Relaxed surfaces of HfNb2C3 (I4/mmm)

Miller indices refer to the conventional cell with roughly a = 3.2 Å, c = 13.6 Å. A slab's termination, or an adsorbate's site, needn't be the most stable one. Unless it was free, the lattice is the bulk crystal's, which may come from another functional.

A (110) slab (15 C, 5 Hf and 10 Nb atoms), relaxed in r2SCAN:
30
Lattice="4.5328 0 0 -2.2664 6.7903 0 0 0 24.0656" pbc="T T F"
Hf 0 0 7.521
C 2.266 0 7.463
C 0 2.302 7.508
C 2.266 4.489 7.508
Nb 2.266 2.293 7.673
Nb 0 4.497 7.673
C 0 0 9.723
Hf 2.266 0 9.787
Nb 0 2.242 9.808
C 2.266 2.286 9.756
C 0 4.504 9.756
Nb 2.266 4.548 9.808
Hf 0 0 12.033
C 2.266 0 12.033
C 0 2.29 12.033
Nb 2.266 2.275 12.033
Nb 0 4.515 12.033
C 2.266 4.5 12.033
C 0 0 14.342
Hf 2.266 0 14.278
Nb 0 2.242 14.257
C 2.266 2.286 14.31
C 0 4.504 14.31
Nb 2.266 4.548 14.257
Nb 2.266 2.293 16.392
Nb 0 4.497 16.392
Hf 0 0 16.544
C 2.266 0 16.603
C 0 2.302 16.558
C 2.266 4.489 16.558

A (001) slab (6 C, 2 Hf and 4 Nb atoms), relaxed in r2SCAN:
12
Lattice="3.2052 0 0 0 3.2052 0 0 0 26.3637" pbc="T T F"
C 0 0 7.493
Nb 1.603 1.603 7.662
Hf 0 0 9.829
C 1.603 1.603 9.754
C 0 0 12.085
Nb 1.603 1.603 12.05
Nb 0 0 14.313
C 1.603 1.603 14.279
Hf 1.603 1.603 16.534
C 0 0 16.609
Nb 0 0 18.701
C 1.603 1.603 18.871
